Relaxed structures: I41md TaAs(001) on Pbca PdS2(001)

5 cells of TaAs(001) on 2 of PdS2(001), with [120] along [110]; the film is strained by +2.3% and +0.8% in the plane and −1.1% along its normal. The learned potential PET-MAD placed the film on the substrate, for up to three pairs of terminations. DFT then relaxed up to 6 Å on each side of the interface, with the rest of the substrate held and the rest of the film rigid, and the same atoms of each slab alone.

The interface (20 As, 24 Pd, 48 S and 20 Ta atoms), relaxed in r2SCAN+rVV10:
112
Lattice="5.4799 5.5589 0 -5.4799 5.5589 0 0 0 44.8" pbc="T T F"
S -0.57 4.926 6.604
S -2.167 7.708 6.604
S 3.313 7.708 6.604
S -0.57 10.484 6.604
Pd -2.731 5.544 7.25
Pd 2.749 5.544 7.25
Pd -0.007 2.764 7.253
Pd -0.007 8.323 7.253
S 0.579 0.596 7.837
S -3.316 3.379 7.836
S 2.164 3.379 7.836
S 0.579 6.155 7.837
S -0.576 3.392 10.347
S -2.163 6.173 10.346
S 3.317 6.173 10.346
S -0.576 8.951 10.347
Pd 0 0 10.953
Pd -2.74 2.779 10.953
Pd 2.74 2.779 10.953
Pd 0 5.559 10.953
S 0.574 2.168 11.57
S -3.314 4.947 11.57
S 2.166 4.947 11.57
S 0.574 7.727 11.57
S -0.574 4.947 14.108
S -2.166 7.726 14.108
S 3.314 7.727 14.108
S -0.574 10.506 14.108
Pd 0 2.779 14.725
Pd -2.74 5.559 14.725
Pd 2.74 5.559 14.725
Pd 0 8.338 14.725
S 0.574 0.612 15.342
S -3.314 3.391 15.342
S 2.166 3.391 15.342
S 0.574 6.171 15.342
S -0.574 3.391 17.879
S -2.166 6.171 17.879
S 3.314 6.171 17.879
S -0.574 8.95 17.879
Pd 0 0 18.496
Pd -2.74 2.779 18.496
Pd 2.74 2.779 18.496
Pd 0 5.559 18.496
S 0.574 2.168 19.113
S -3.314 4.947 19.113
S 2.166 4.947 19.113
S 0.574 7.727 19.113
S -0.574 4.947 21.65
S -2.166 7.726 21.65
S 3.314 7.727 21.65
S -0.574 10.506 21.65
Pd -0.009 2.778 22.296
Pd -2.727 5.556 22.285
Pd 2.754 5.556 22.299
Pd -0.004 8.337 22.277
S -3.327 3.378 22.879
S 2.155 3.375 22.892
S -4.886 6.152 22.884
S 0.595 6.156 22.877
S 3.505 6.142 24.934
S -1.881 6.204 24.972
S -0.757 8.747 25.008
S -0.825 3.22 25.079
Pd -0.102 10.757 25.812
Pd -0.188 5.151 26.091
Pd 2.867 7.952 26.208
Pd -2.51 7.978 26.263
S 0.826 1.577 26.841
S -3.449 4.5 26.797
S 1.959 4.47 26.879
S 0.794 7.112 26.906
Ta -1.933 4.09 28.584
Ta -5.098 5.285 28.582
Ta 2.453 6.258 28.619
Ta -0.783 7.409 28.62
Ta 1.378 2.985 28.691
As -0.857 1.868 29.528
As 3.672 4.111 29.518
As 0.252 5.183 29.616
As -2.955 6.317 29.6
As 1.388 8.546 29.606
Ta -0.252 3.521 31.528
Ta -3.515 4.638 31.508
Ta 4.145 5.754 31.499
Ta 0.848 6.877 31.509
Ta -2.415 7.995 31.502
As 0.863 1.307 32.445
As 1.955 4.645 32.444
As -1.335 5.759 32.464
As 3.046 7.97 32.459
As -0.235 9.101 32.458
Ta -0.784 1.865 34.394
Ta 3.6 4.088 34.394
Ta 0.312 5.2 34.394
Ta -2.976 6.312 34.394
Ta 1.408 8.536 34.394
As 1.407 2.976 35.348
As -1.88 4.088 35.348
As 2.503 6.311 35.348
As -0.784 7.423 35.348
As 0.311 10.758 35.348
Ta 0.859 1.307 37.335
Ta 1.955 4.642 37.335
Ta -1.333 5.754 37.335
Ta 3.051 7.978 37.335
Ta -0.237 9.089 37.335
As -0.239 3.53 38.281
As -3.527 4.642 38.281
As 4.145 5.754 38.281
As 0.857 6.866 38.281
As -2.431 7.978 38.281

The strained slab of I41md TaAs(001) alone (20 As and 20 Ta atoms), relaxed in r2SCAN+rVV10:
40
Lattice="5.4799 5.5589 0 -5.4799 5.5589 0 0 0 23.04" pbc="T T F"
As -0.173 3.481 6.726
As -3.461 4.593 6.726
As 4.211 5.704 6.726
As 0.923 6.816 6.726
As -2.365 7.928 6.726
Ta 0.923 1.257 7.775
Ta 2.019 4.592 7.775
Ta -1.269 5.704 7.775
Ta 3.115 7.928 7.775
Ta -0.173 9.039 7.775
Ta -0.167 3.487 9.52
Ta -3.455 4.599 9.52
Ta 4.217 5.71 9.52
Ta 0.929 6.822 9.52
Ta -2.359 7.934 9.52
As 0.928 1.263 10.458
As 2.024 4.598 10.458
As -1.264 5.71 10.457
As 3.12 7.934 10.458
As -0.168 9.045 10.457
Ta -0.716 1.818 12.358
Ta 3.668 4.041 12.358
Ta 0.38 5.153 12.358
Ta -2.908 6.265 12.358
Ta 1.476 8.488 12.358
As 1.476 2.929 13.312
As -1.812 4.04 13.312
As 2.572 6.264 13.312
As -0.716 7.376 13.312
As 0.38 10.711 13.312
Ta 0.927 1.26 15.299
Ta 2.023 4.595 15.299
Ta -1.265 5.707 15.299
Ta 3.119 7.93 15.299
Ta -0.169 9.042 15.299
As -0.171 3.483 16.245
As -3.459 4.595 16.245
As 4.213 5.707 16.245
As 0.925 6.818 16.245
As -2.363 7.93 16.245
